Relaxed structures: F-43m TiPtSn(110) on F-43m InAs(110)

1 cell of TiPtSn(110) on 1 of InAs(110), with [1-10] along [1-10]; the film is strained by −1.5% and −1.5% in the plane and +1.4% along its normal. The learned potential PET-MAD placed the film on the substrate, for up to three pairs of terminations. DFT then relaxed up to 6 Å on each side of the interface, with the rest of the substrate held and the rest of the film rigid, and the same atoms of each slab alone.

The interface (11 As, 11 In, 11 Pt, 11 Sn and 11 Ti atoms), relaxed in r2SCAN+rVV10:
55
Lattice="4.3047 0 0 0 6.0877 0 0 0 60.48" pbc="T T F"
As 2.158 1.722 7.065
In 0.003 0.433 7.798
In 2.162 3.034 9.377
As 0.009 4.554 9.499
As 2.156 1.553 11.592
In 0.003 0.021 11.651
In 2.152 3.044 13.769
As 0 4.566 13.769
In 0 0 15.921
As 2.152 1.522 15.921
In 2.152 3.044 18.073
As 0 4.566 18.073
In 0 0 20.226
As 2.152 1.522 20.226
In 2.152 3.044 22.378
As 0 4.566 22.378
In 4.301 0.019 24.512
As 2.148 1.538 24.548
In 2.146 3.11 26.67
As 4.299 4.618 26.671
As 2.143 1.604 28.872
In 4.296 6.047 28.875
Sn 2.143 3.27 31.033
Ti 2.143 0.163 31.095
Pt 4.295 4.807 31.196
Pt 2.143 1.728 33.242
Sn 4.295 0.202 33.337
Ti 4.295 3.234 33.264
Ti 2.143 0.201 35.492
Sn 2.143 3.209 35.477
Pt 4.295 4.758 35.502
Sn 4.295 0.172 37.695
Pt 2.143 1.721 37.694
Ti 4.295 3.242 37.694
Ti 2.143 0.198 39.909
Sn 2.143 3.216 39.91
Pt 4.296 4.765 39.909
Sn 4.295 0.172 42.125
Pt 2.143 1.721 42.124
Ti 4.295 3.242 42.124
Ti 2.143 0.198 44.339
Sn 2.143 3.216 44.339
Pt 4.296 4.765 44.339
Sn 4.295 0.172 46.554
Pt 2.143 1.721 46.554
Ti 4.295 3.242 46.554
Ti 2.143 0.197 48.74
Sn 2.143 3.215 48.762
Pt 4.294 4.763 48.756
Sn 4.294 0.201 50.925
Pt 2.142 1.719 50.96
Ti 4.296 3.236 51.008
Ti 2.144 0.063 53.04
Pt 4.296 4.68 53.034
Sn 2.14 3.012 53.416

The strained slab of F-43m TiPtSn(110) alone (11 Pt, 11 Sn and 11 Ti atoms), relaxed in r2SCAN+rVV10:
33
Lattice="4.3047 0 0 0 6.0877 0 0 0 35.84" pbc="T T F"
Sn 2.143 3.018 6.581
Ti 2.143 0.121 7.024
Pt 4.295 4.721 7.026
Ti 4.294 3.288 9.033
Sn 4.294 0.234 9.121
Pt 2.142 1.743 9.07
Ti 2.142 0.239 11.297
Sn 2.142 3.254 11.273
Pt 4.294 4.808 11.3
Sn 4.294 0.217 13.494
Pt 2.142 1.766 13.493
Ti 4.293 3.288 13.493
Ti 2.141 0.244 15.708
Sn 2.142 3.261 15.709
Pt 4.294 4.81 15.708
Sn 4.294 0.217 17.924
Pt 2.142 1.766 17.923
Ti 4.293 3.288 17.923
Ti 2.141 0.244 20.138
Sn 2.142 3.261 20.139
Pt 4.294 4.81 20.138
Sn 4.294 0.217 22.353
Pt 2.142 1.766 22.353
Ti 4.293 3.288 22.353
Ti 2.142 0.243 24.539
Sn 2.142 3.26 24.561
Pt 4.293 4.808 24.555
Sn 4.293 0.246 26.724
Pt 2.141 1.765 26.76
Ti 4.294 3.281 26.807
Ti 2.143 0.109 28.839
Pt 4.294 4.726 28.833
Sn 2.138 3.058 29.215
